Relaxed surfaces of Zr3O (R-3c)

Miller indices refer to the conventional cell with roughly a = 5.6 Å, c = 15.6 Å. A slab's termination, or an adsorbate's site, needn't be the most stable one. Unless it was free, the lattice is the bulk crystal's, which may come from another functional.

A (11-23) slab (20 O and 60 Zr atoms), relaxed in r2SCAN:
80
Lattice="9.7972 0 0 -3.2657 11.8277 0 0 0 27.4191" pbc="T T F"
O 6.57 5.053 7.779
Zr 6.721 6.973 8.506
Zr 8.263 1.083 8.645
O 0.097 2.689 8.558
O -1.576 8.649 8.599
Zr 4.975 1.072 8.661
Zr 1.709 1.153 8.659
Zr 3.322 7.026 8.717
Zr 0.038 7.069 8.691
Zr 8.214 4.24 8.791
Zr 1.562 4.312 9.026
Zr 5.001 4.359 8.964
Zr -0.072 10.246 9.029
Zr 3.271 10.249 9.002
Zr 6.602 10.265 9.107
O 3.291 0.425 10.001
O 1.621 6.314 10.006
Zr -0.016 2.422 10.974
Zr 3.346 2.458 11.001
Zr 6.57 2.504 10.985
Zr -1.641 8.382 11.008
Zr 1.677 8.374 11.005
Zr 4.88 8.383 11.027
O 4.908 4.068 11.208
O 3.278 9.978 11.238
Zr 0.015 5.629 11.448
Zr 3.244 5.606 11.41
Zr 1.639 11.538 11.409
Zr 6.485 5.689 11.455
Zr -1.548 11.596 11.467
Zr 4.838 11.584 11.465
O 8.17 1.787 12.474
O 6.525 7.691 12.465
Zr 6.576 9.725 13.444
Zr 1.634 3.844 13.548
Zr 4.874 3.804 13.47
Zr 8.216 3.803 13.473
Zr 3.234 9.707 13.486
Zr -0.001 9.761 13.556
O 0 5.41 13.71
O -1.633 11.324 13.71
Zr 0.001 1.06 13.863
Zr 6.563 1.113 13.933
Zr -1.634 6.976 13.872
Zr 1.581 7.017 13.946
Zr 4.923 7.016 13.949
Zr 3.221 1.095 13.975
O 1.627 9.033 14.945
O 3.272 3.129 14.954
Zr 3.312 5.132 15.964
Zr -0.015 5.191 15.971
Zr 6.553 5.215 16.009
Zr -1.718 11.052 15.952
Zr 1.693 11.064 15.954
Zr 4.893 11.11 16.01
O 6.52 0.843 16.181
O 4.889 6.753 16.211
Zr 1.641 2.438 16.412
Zr 4.917 2.438 16.392
Zr 8.12 2.447 16.415
Zr 3.227 8.316 16.434
Zr 0.016 8.399 16.445
Zr 6.451 8.362 16.418
O 8.176 4.506 17.413
O 6.506 10.396 17.418
Zr 3.195 0.555 18.312
Zr 0.072 0.574 18.39
Zr 6.527 0.571 18.417
Zr -1.562 6.509 18.394
Zr 4.797 6.462 18.456
Zr 1.583 6.581 18.628
Zr -0.038 3.751 18.728
Zr 6.475 3.794 18.702
O 1.576 2.171 18.82
Zr -1.709 9.668 18.76
Zr 1.535 9.737 18.774
Zr 4.822 9.749 18.758
Zr 3.076 3.847 18.913
O -0.097 8.131 18.861
O 3.228 5.767 19.64

A (11-23) slab (10 O and 30 Zr atoms), relaxed in r2SCAN with the first 16 atoms held:
40
Lattice="6.1351 0 0 2.6075 9.4438 0 0 0 26.4055" pbc="T T F"
O 3.988 3.981 11.454
Zr 1.15 1.333 12.468
Zr 2.042 4.562 12.468
Zr 2.866 7.678 12.531
O 7.055 6.522 12.696
Zr 4.218 2.267 12.924
Zr 5.109 5.365 12.86
Zr 5.934 8.482 12.924
O 3.988 9.063 13.938
Zr 5.569 0.2 14.951
Zr 6.394 3.317 15.015
Zr 7.285 6.415 14.951
O 4.448 2.16 15.18
Zr 2.502 1.003 15.344
Zr 3.326 4.12 15.408
Zr 4.218 7.349 15.408
Zr 3.788 0.635 7.582
O 3.542 5.811 7.575
Zr 4.61 3.795 7.662
Zr 5.478 6.95 7.652
Zr 0.635 1.512 7.969
Zr 1.532 4.722 8.041
Zr 2.391 7.713 8
O 6.595 8.325 8.968
Zr 2.892 2.579 10.025
Zr 3.778 5.683 9.977
Zr 4.633 8.924 9.964
O 0.914 1.452 10.201
Zr 5.099 0.282 10.356
Zr 6.834 6.648 10.45
Zr 5.931 3.395 10.453
O 1.358 4.71 16.409
Zr 4.678 2 17.443
Zr 5.584 5.321 17.383
Zr 6.33 8.396 17.615
Zr 1.581 2.869 17.672
Zr 2.49 6.037 17.729
O 4.418 7.166 17.821
Zr 3.172 9.058 17.864
O 4.917 0.323 18.642

A (0001) slab (6 O and 18 Zr atoms), relaxed in r2SCAN with the first 8 atoms held:
24
Lattice="5.6564 0 0 -2.8282 4.8986 0 0 0 29.2828" pbc="T T F"
Zr 1.861 0.042 12.694
Zr 4.689 1.591 12.694
Zr 1.934 3.266 12.694
O 2.828 1.633 13.992
Zr 3.723 0 15.291
Zr 0.967 1.675 15.291
Zr -1.861 3.224 15.291
O 0 3.266 16.589
Zr -0.944 1.657 7.565
Zr 1.865 3.252 7.565
Zr -0.921 4.888 7.565
O 0 3.266 8.827
Zr 0.89 1.625 10.068
Zr -1.866 3.315 10.068
Zr 0.976 4.857 10.068
O 0 0 11.38
Zr -0.901 1.633 17.9
Zr 1.864 3.301 17.9
Zr -0.963 4.862 17.9
O 0 0 19.148
Zr 3.78 0.084 20.446
Zr 1.011 1.583 20.446
Zr 3.693 3.231 20.446
O 2.828 1.633 21.446

A (01-12) slab (12 O and 36 Zr atoms), relaxed in r2SCAN:
48
Lattice="6.1351 0 0 0 11.3129 0 0 0 27.4408" pbc="T T F"
Zr 0.183 1.114 7.766
Zr 3.272 1.786 7.78
Zr 5.421 3.741 9.043
Zr 5.432 9.602 8.962
Zr 2.351 10.422 8.962
Zr 2.37 4.588 9.063
O 3.513 8.557 9.35
O 0.444 5.603 9.435
O 0.438 0.03 9.651
O 3.512 2.833 9.717
Zr 4.569 6.673 9.979
Zr 1.498 7.507 10.033
Zr 4.606 0.951 10.391
Zr 1.548 1.884 10.364
Zr 3.724 9.348 11.557
Zr 0.628 4.773 11.661
Zr 0.727 10.424 11.659
Zr 3.774 3.737 11.76
Zr 2.855 6.595 12.928
Zr 5.926 7.488 12.984
Zr 5.932 1.894 13.142
Zr 2.872 0.99 13.175
O 3.985 8.459 13.612
O 0.92 0 13.72
O 0.92 5.656 13.72
O 3.99 2.853 13.829
Zr 2.044 9.419 14.298
Zr 5.104 10.323 14.266
Zr 2.049 3.825 14.457
Zr 5.12 4.718 14.513
Zr 4.202 7.576 15.681
Zr 1.113 0.889 15.782
Zr 1.212 6.54 15.78
Zr 4.251 1.965 15.884
Zr 3.369 10.362 17.05
Zr 0.292 9.429 17.077
Zr 0.342 3.806 17.408
Zr 3.406 4.64 17.462
O 4.464 8.479 17.724
O 1.402 11.282 17.79
O 1.396 5.71 18.006
O 4.462 2.756 18.091
Zr 5.605 6.725 18.378
Zr 2.554 7.572 18.398
Zr 5.624 0.891 18.479
Zr 2.544 1.711 18.479
Zr 4.704 9.526 19.661
Zr 1.657 10.199 19.674

A (10-10) slab (14 O and 42 Zr atoms), relaxed in r2SCAN:
56
Lattice="5.6564 0 0 0 15.5812 0 0 0 24.881" pbc="T T F"
O 2.805 2.608 7.636
O 2.851 10.399 7.636
Zr 4.475 1.341 7.66
Zr 1.085 3.881 7.706
Zr 4.626 6.447 7.67
Zr 1.182 9.132 7.66
Zr 4.571 11.672 7.706
Zr 1.031 14.238 7.67
Zr 1.76 1.272 9.078
O 0.121 7.777 9.065
Zr 3.897 9.063 9.078
O 5.536 15.567 9.065
Zr 3.76 3.894 9.184
Zr 1.983 6.493 9.23
Zr 1.897 11.685 9.184
Zr 3.674 14.283 9.23
Zr 4.712 1.334 10.782
O 2.895 5.198 10.838
Zr 4.779 6.493 10.762
Zr 0.944 9.125 10.782
O 2.762 12.989 10.838
Zr 0.877 14.283 10.762
Zr 1.03 3.913 10.882
Zr 4.626 11.704 10.882
O 0 2.597 12.441
Zr 3.833 3.921 12.43
Zr 2.001 6.492 12.441
O 0 10.387 12.441
Zr 1.823 11.711 12.43
Zr 3.656 14.283 12.441
Zr 1.823 1.273 12.451
Zr 3.833 9.064 12.451
Zr 4.626 1.28 13.999
O 2.895 7.786 14.043
Zr 1.03 9.071 13.999
O 2.762 15.577 14.043
Zr 0.944 3.859 14.099
Zr 4.779 6.492 14.119
Zr 4.712 11.65 14.099
Zr 0.877 14.282 14.119
Zr 1.897 1.299 15.697
Zr 1.983 6.492 15.651
Zr 3.76 9.09 15.697
Zr 3.674 14.282 15.651
Zr 3.897 3.922 15.803
O 0.121 5.208 15.816
Zr 1.76 11.712 15.803
O 5.536 12.998 15.816
Zr 4.571 1.313 17.175
O 2.851 2.586 17.245
Zr 1.182 3.853 17.221
Zr 4.626 6.537 17.211
Zr 1.085 9.103 17.175
O 2.805 10.376 17.245
Zr 4.475 11.643 17.221
Zr 1.031 14.328 17.211

A (11-20) slab (16 O and 48 Zr atoms), relaxed in r2SCAN:
64
Lattice="8.3448 0 0 -1.3529 12.1955 0 0 0 26.3129" pbc="T T F"
O 8.231 0.193 7.713
O 2.933 12.003 7.713
Zr 6.259 0 8.383
Zr 3.014 4.118 8.527
Zr -0.194 8.078 8.527
Zr 0.422 1.969 8.561
Zr 5.582 6.098 8.636
Zr 2.398 10.226 8.561
Zr 3.449 1.085 9.228
Zr -0.629 11.11 9.228
Zr 0.127 5.096 9.448
Zr 2.692 7.099 9.448
Zr 5.914 3.052 9.502
Zr 5.25 9.143 9.502
O 7.989 3.047 10.337
O 3.807 3.077 10.321
O -0.988 9.118 10.321
O 3.175 9.148 10.337
Zr 1.735 3.071 11.236
Zr 1.084 9.125 11.236
Zr 7.573 1.038 11.307
Zr 4.262 5.044 11.337
Zr 6.902 7.151 11.337
Zr 3.591 11.158 11.307
Zr 2.086 0 12.176
Zr 4.588 2.003 12.161
Zr 7.214 4.113 12.205
Zr 3.95 8.083 12.205
Zr 6.577 10.192 12.161
Zr 1.41 6.098 12.279
O 4.162 0.009 13.134
O -1.343 12.187 13.134
O 3.506 6.089 13.179
O 7.658 6.107 13.179
Zr 6.259 0 14.034
Zr 0.454 1.985 14.108
Zr 5.582 6.098 14.137
Zr 2.365 10.21 14.108
Zr 3.081 4.095 14.152
Zr -0.261 8.101 14.152
Zr 3.406 1.054 14.976
Zr 0.095 5.06 15.006
Zr 2.724 7.135 15.006
Zr -0.587 11.142 14.976
Zr 5.933 3.027 15.077
Zr 5.231 9.169 15.077
O 3.861 3.02 15.991
O -0.321 3.051 15.976
O 3.14 9.145 15.976
O 7.303 9.175 15.991
Zr 1.754 3.046 16.811
Zr 1.065 9.15 16.811
Zr 7.541 1.002 16.865
Zr 3.623 11.194 16.865
Zr 4.22 5.012 17.085
Zr 6.945 7.183 17.085
Zr 2.086 0 17.677
Zr 4.655 1.98 17.786
Zr 7.247 4.128 17.752
Zr 3.918 8.067 17.752
Zr 6.509 10.216 17.786
Zr 1.41 6.098 17.93
O -0.563 5.905 18.599
O 3.382 6.291 18.599

A (11-26) slab (12 O and 36 Zr atoms), relaxed in r2SCAN:
48
Lattice="8.3448 0 0 -3.8342 9.0158 0 0 0 25.2672" pbc="T T F"
Zr 2.365 4.434 7.644
O 4.59 3.741 7.724
Zr 1.099 7.59 7.691
Zr 3.8 1.616 7.789
O 0.405 3.706 7.953
Zr 6.725 2.995 8.08
Zr 5.234 5.765 8.289
Zr 3.838 8.895 8.329
Zr 1.131 2.265 9.445
Zr -0.184 5.287 9.376
Zr -1.436 8.235 9.463
O 4.802 7.38 9.71
O 0.624 7.367 9.833
Zr 5.259 0.437 10.121
Zr 4.114 3.494 10.064
Zr 2.718 6.502 10.054
Zr 4.413 8.961 11.327
Zr 6.955 2.896 11.356
Zr 5.585 6.006 11.387
O 0.699 2.06 11.654
O 4.888 2.081 11.651
Zr 2.782 1.247 11.97
Zr 1.458 4.173 12.04
Zr 0.224 7.155 12.001
Zr 4.406 3.643 13.227
Zr 5.64 0.662 13.266
Zr 3.081 6.57 13.297
O 0.975 5.736 13.616
O 5.165 5.757 13.613
Zr 0.278 1.811 13.881
Zr -1.092 4.921 13.911
Zr -2.384 7.872 13.941
Zr 0.604 7.38 15.146
Zr 3.145 1.315 15.213
Zr 1.75 4.322 15.204
O 5.239 0.449 15.434
O 1.061 0.437 15.558
Zr 4.733 5.551 15.822
Zr 3.466 8.597 15.805
Zr 6.048 2.53 15.892
Zr -1.808 7.938 16.938
Zr 0.629 2.052 16.978
Zr -0.862 4.822 17.187
O 5.459 4.111 17.315
O 1.273 4.076 17.543
Zr 2.063 6.201 17.478
Zr 4.765 0.226 17.576
Zr 3.498 3.383 17.623
